Relaxed structures: Pm-3m ScAl3(100) on P21/c ZrO2(111)

6 cells of ScAl3(100) on 2 of ZrO2(111), with [010] along [10-1]; the film is strained by +1.9% and −2.5% in the plane and +0.4% along its normal. The learned potential PET-MAD placed the film on the substrate, for up to three pairs of terminations. DFT then relaxed up to 6 Å on each side of the interface, with the rest of the substrate held and the rest of the film rigid, and the same atoms of each slab alone.

The interface (54 Al, 112 O, 18 Sc and 56 Zr atoms), relaxed in r2SCAN+rVV10:
240
Lattice="4.2106 6.7692 0 -10.4429 6.7692 0 0 0 44.8" pbc="T T F"
O -1.206 1.42 6.847
O -4.322 8.189 6.847
O -7.26 8.879 7.105
O 0.067 8.879 7.105
O -9.359 6.332 7.158
O -2.032 6.332 7.158
O -5.835 5.473 7.355
O 1.492 5.473 7.355
Zr -4.005 6.472 7.791
Zr 3.321 6.472 7.791
Zr -7.607 6.897 7.853
Zr -0.28 6.897 7.853
Zr -2.244 2.649 8.037
Zr -5.36 9.418 8.037
Zr 1.758 3.42 8.116
Zr -1.358 10.19 8.116
O -0.312 3.42 8.496
O -3.645 4.296 8.45
O -3.428 10.189 8.496
O -6.761 11.065 8.45
O -5.659 7.636 8.968
O 1.668 7.636 8.968
O -8.627 8.316 9.108
O -1.301 8.316 9.108
O -7.869 5.911 9.636
O -0.542 5.911 9.636
O -3.482 6.562 9.837
O 3.845 6.562 9.837
O -5.646 4.109 10.063
O 1.681 4.109 10.063
O -2.215 3.119 10.255
O -5.331 9.889 10.255
Zr -0.352 4.11 10.575
Zr -3.468 10.879 10.575
Zr -3.73 4.585 10.692
Zr -6.846 11.354 10.692
Zr -8.918 7.319 10.862
Zr -1.591 7.319 10.862
Zr -5.016 7.774 10.972
Zr 2.31 7.774 10.972
O -0.002 1.996 11.303
O -3.118 8.765 11.303
O -7.016 7.738 11.495
O 0.31 7.738 11.495
O -1.9 5.327 11.701
O -5.017 12.096 11.701
O -4.76 6.011 11.961
O 2.567 6.011 11.961
O -4.214 3.557 12.424
O -7.33 10.326 12.424
O 0.249 4.26 12.681
O -2.867 11.029 12.681
O -1.967 1.884 12.916
O -5.083 8.653 12.916
O -8.98 7.597 13.092
O -1.653 7.597 13.092
Zr -0.054 2.285 13.538
Zr -7.072 8.574 13.46
Zr 0.254 8.574 13.46
Zr -3.17 9.054 13.538
Zr -5.205 4.997 13.697
Zr 2.122 4.997 13.697
Zr -1.303 5.477 13.774
Zr -4.419 12.246 13.774
O -6.722 6.454 14.142
O 0.605 6.454 14.142
O -3.292 5.398 14.318
O -6.408 12.167 14.318
O 1.819 3.022 14.554
O -1.297 9.791 14.554
O -1.045 3.725 14.81
O -4.161 10.495 14.81
O -0.495 1.243 15.264
O -3.611 8.012 15.264
O -6.475 8.716 15.521
O 0.852 8.716 15.521
O -8.691 6.34 15.756
O -1.365 6.34 15.756
O -5.261 5.284 15.932
O 2.066 5.284 15.932
Zr -3.353 6.261 16.3
Zr -6.47 13.03 16.3
Zr -6.777 6.74 16.378
Zr 0.549 6.74 16.378
Zr -1.486 2.684 16.537
Zr -4.602 9.453 16.537
Zr -8.026 9.933 16.614
Zr -0.7 9.933 16.614
O -3.003 4.141 16.982
O -6.119 10.91 16.982
O 0.427 3.085 17.158
O -2.689 9.854 17.158
O -4.905 7.478 17.394
O 2.422 7.478 17.394
O -7.768 8.181 17.651
O -0.442 8.181 17.651
O -7.219 5.699 18.104
O 0.108 5.699 18.104
O -2.756 6.403 18.36
O -5.872 13.172 18.36
O -4.972 4.026 18.596
O 2.355 4.026 18.596
O -1.542 2.97 18.772
O -4.658 9.739 18.772
Zr 0.366 3.948 19.14
Zr -2.751 10.717 19.14
Zr -3.058 4.427 19.218
Zr -6.175 11.196 19.218
Zr -8.21 7.14 19.377
Zr -0.883 7.14 19.377
Zr -1.191 0.85 19.454
Zr -4.307 7.619 19.454
O 0.716 1.828 19.822
O -2.4 8.597 19.822
O -6.296 7.54 19.998
O 1.03 7.54 19.998
O -1.186 5.164 20.234
O -4.302 11.933 20.234
O -4.05 5.868 20.491
O 3.277 5.868 20.491
O -3.538 3.384 20.92
O -6.627 10.157 20.944
O 0.939 4.085 21.213
O -2.161 10.857 21.194
O -1.271 1.785 21.408
O -4.376 8.516 21.421
O -8.274 7.427 21.617
O -0.951 7.41 21.603
Zr -6.362 8.39 21.979
Zr 0.966 8.405 21.953
Zr 0.648 2.088 22.086
Zr -2.471 8.876 22.064
Zr -4.526 4.83 22.198
Zr 2.858 4.826 22.21
Zr -7.925 5.315 22.321
Zr -0.596 5.298 22.283
O -6.014 6.275 22.642
O 1.311 6.284 22.637
O -5.679 12.022 22.836
O -2.578 5.13 22.869
O -0.583 9.61 23.039
O -7.918 9.606 23.082
O -0.225 3.6 23.439
O -3.334 10.371 23.387
O 0.07 1.027 23.717
O -2.915 7.831 23.759
O -2.679 1.752 24.019
O -5.721 8.488 23.984
O -0.673 6.262 24.245
O 2.738 5.113 24.409
O -7.954 6.252 24.361
O -4.581 5.086 24.474
Zr -2.642 6.077 24.798
Zr 1.262 6.519 24.823
Zr -6.028 6.623 24.93
Zr -5.751 12.861 24.907
Zr -4.178 2.946 25.017
Zr -0.683 2.513 25.103
Zr -3.931 9.331 25.07
Zr -7.34 9.794 25.111
O -5.479 10.736 25.219
O -2.402 3.895 25.607
O 1.211 1.986 25.845
O -1.834 9.632 25.779
O -4.036 7.267 25.917
O 2.963 7.327 25.914
O 0.443 7.978 26.295
O -6.577 8.284 26.253
Al 0.34 4.617 27.415
Al -2.456 4.225 27.465
Al 0.987 1.624 27.636
Al -3.404 6.867 27.626
Al -0.642 7.189 27.622
Al 2.18 7.732 27.564
Al -1.613 10.058 27.572
Al -6.359 5.985 27.812
Al -7.427 11.582 27.751
Al -4.821 12.4 27.78
Al -6.764 8.877 27.943
Al -4.164 9.712 27.992
Sc -0.947 2.788 29.522
Al 0.477 8.944 29.549
Sc -4.383 4.978 29.607
Al 1.844 3.336 29.705
Al -1.587 5.598 29.738
Sc 1.187 6.152 29.728
Al 3.95 6.713 29.678
Al -5.102 7.785 29.761
Sc -2.306 8.384 29.781
Sc -7.927 7.271 29.869
Sc -5.809 10.672 29.933
Al -3.02 11.23 29.851
Al -2.671 3.873 31.725
Al 0.096 4.45 31.746
Al 2.214 7.874 31.735
Al 0.76 1.661 31.781
Al 2.885 5.053 31.825
Al -6.129 6.143 31.827
Al -3.357 6.679 31.782
Al -0.553 7.284 31.784
Al -6.865 8.961 31.848
Al -1.244 10.099 31.765
Al -4.054 9.499 31.856
Al -4.744 12.364 31.858
Sc -0.941 2.764 33.847
Sc -4.422 5.02 33.847
Sc 1.164 6.149 33.847
Sc -7.903 7.277 33.847
Sc -2.317 8.405 33.847
Sc -5.798 10.662 33.847
Al 1.854 3.329 33.853
Al -1.627 5.585 33.853
Al 3.959 6.714 33.853
Al -5.108 7.842 33.853
Al 0.478 8.97 33.853
Al -3.003 11.226 33.853
Al 0.8 1.641 35.923
Al -2.681 3.897 35.923
Al 0.109 4.46 35.92
Al 2.905 5.025 35.923
Al -6.162 6.153 35.923
Al -3.372 6.716 35.92
Al -0.576 7.282 35.923
Al 2.215 7.845 35.92
Al -6.853 8.973 35.92
Al -4.057 9.538 35.923
Al -1.266 10.101 35.92
Al -4.747 12.357 35.92
Sc -0.946 2.766 37.938
Sc -4.427 5.023 37.938
Sc 1.159 6.151 37.938
Sc -7.908 7.279 37.938
Sc -2.321 8.408 37.938
Sc -5.802 10.664 37.938
Al 1.849 3.332 37.959
Al -1.631 5.589 37.959
Al 3.955 6.717 37.959
Al -5.112 7.845 37.959
Al 0.474 8.973 37.959
Al -3.007 11.229 37.959

The strained slab of Pm-3m ScAl3(100) alone (54 Al and 18 Sc atoms), relaxed in r2SCAN+rVV10:
72
Lattice="4.2106 6.7692 0 -10.4429 6.7692 0 0 0 24" pbc="T T F"
Al 0.773 1.67 6.856
Al -2.708 3.927 6.856
Al 0.084 4.491 6.851
Al 2.878 5.055 6.856
Al -6.189 6.183 6.856
Al -3.397 6.747 6.851
Al -0.603 7.311 6.856
Al 2.19 7.875 6.851
Al -6.878 9.003 6.851
Al -4.084 9.568 6.856
Al -1.291 10.131 6.851
Al -4.772 12.388 6.851
Sc -0.968 2.798 8.939
Al 1.825 3.363 8.884
Sc -4.449 5.055 8.939
Al -1.656 5.619 8.884
Sc 1.137 6.183 8.939
Al 3.93 6.747 8.884
Sc -7.93 7.311 8.939
Al -5.137 7.875 8.884
Sc -2.344 8.439 8.939
Al 0.449 9.004 8.884
Sc -5.824 10.696 8.939
Al -3.031 11.26 8.884
Al 0.773 1.67 10.995
Al -2.708 3.927 10.995
Al 0.085 4.49 10.985
Al 2.878 5.055 10.995
Al -6.189 6.183 10.995
Al -3.396 6.746 10.985
Al -0.603 7.311 10.995
Al 2.19 7.875 10.985
Al -6.877 9.003 10.985
Al -4.084 9.568 10.995
Al -1.291 10.131 10.985
Al -4.772 12.387 10.985
Sc -0.968 2.797 13.04
Al 1.827 3.362 13.046
Sc -4.449 5.054 13.04
Al -1.654 5.619 13.046
Sc 1.137 6.182 13.04
Al 3.932 6.747 13.046
Sc -7.93 7.31 13.04
Al -5.135 7.875 13.046
Sc -2.344 8.438 13.04
Al 0.451 9.003 13.046
Sc -5.825 10.695 13.04
Al -3.03 11.26 13.046
Al 0.773 1.674 15.116
Al -2.708 3.93 15.116
Al 0.082 4.493 15.113
Al 2.878 5.059 15.116
Al -6.189 6.187 15.116
Al -3.399 6.75 15.113
Al -0.603 7.315 15.116
Al 2.187 7.878 15.113
Al -6.88 9.006 15.113
Al -4.084 9.571 15.116
Al -1.294 10.134 15.113
Al -4.774 12.391 15.113
Sc -0.973 2.8 17.131
Sc -4.454 5.056 17.131
Sc 1.132 6.184 17.131
Sc -7.935 7.313 17.131
Sc -2.349 8.441 17.131
Sc -5.83 10.697 17.131
Al 1.822 3.365 17.152
Al -1.659 5.622 17.152
Al 3.928 6.75 17.152
Al -5.14 7.878 17.152
Al 0.447 9.006 17.152
Al -3.034 11.263 17.152

The strained slab of Pm-3m ScAl3(100) alone (54 Al and 18 Sc atoms), relaxed in r2SCAN+rVV10:
72
Lattice="4.2106 6.7692 0 -10.4429 6.7692 0 0 0 24" pbc="T T F"
Sc -1.736 5.057 6.819
Sc -5.217 7.314 6.819
Sc 0.369 8.442 6.819
Sc -8.698 9.57 6.819
Sc -3.111 10.698 6.819
Sc -6.592 12.955 6.819
Al -1.048 2.237 6.935
Al -4.529 4.493 6.934
Al 1.057 5.621 6.934
Al -8.01 6.75 6.935
Al -2.424 7.878 6.935
Al -5.905 10.134 6.934
Al -2.788 3.365 8.874
Al 0.005 3.929 8.877
Al -6.269 5.621 8.874
Al -3.476 6.185 8.877
Al -0.683 6.75 8.874
Al 2.11 7.313 8.877
Al -9.75 7.878 8.874
Al -6.957 8.441 8.877
Al -4.164 9.006 8.874
Al -1.371 9.57 8.877
Al -7.645 11.262 8.874
Al -4.852 11.826 8.877
Sc -1.735 5.057 10.943
Sc -5.216 7.313 10.943
Sc 0.37 8.441 10.943
Sc -8.697 9.569 10.943
Sc -3.111 10.698 10.943
Sc -6.592 12.954 10.943
Al -1.048 2.236 10.955
Al -4.529 4.493 10.955
Al 1.058 5.621 10.955
Al -8.009 6.749 10.955
Al -2.423 7.877 10.955
Al -5.904 10.134 10.955
Al -2.788 3.365 13.004
Al 0.006 3.927 13.004
Al -6.269 5.621 13.004
Al -3.475 6.183 13.004
Al -0.683 6.749 13.004
Al 2.111 7.311 13.004
Al -9.75 7.878 13.004
Al -6.956 8.44 13.004
Al -4.164 9.006 13.004
Al -1.37 9.568 13.004
Al -7.645 11.262 13.004
Al -4.851 11.824 13.004
Sc -1.738 5.056 15.036
Sc -5.219 7.312 15.036
Sc 0.368 8.44 15.036
Sc -8.7 9.568 15.036
Sc -3.113 10.697 15.036
Sc -6.594 12.953 15.036
Al -1.048 2.237 15.096
Al -4.529 4.493 15.096
Al 1.057 5.622 15.096
Al -8.01 6.75 15.096
Al -2.424 7.878 15.096
Al -5.905 10.134 15.096
Al 0.004 3.931 17.144
Al -3.477 6.187 17.144
Al 2.109 7.315 17.144
Al -6.958 8.444 17.144
Al -1.372 9.572 17.144
Al -4.853 11.828 17.144
Al -2.788 3.364 17.152
Al -6.269 5.621 17.152
Al -0.683 6.749 17.152
Al -9.75 7.877 17.152
Al -4.164 9.005 17.152
Al -7.645 11.262 17.152
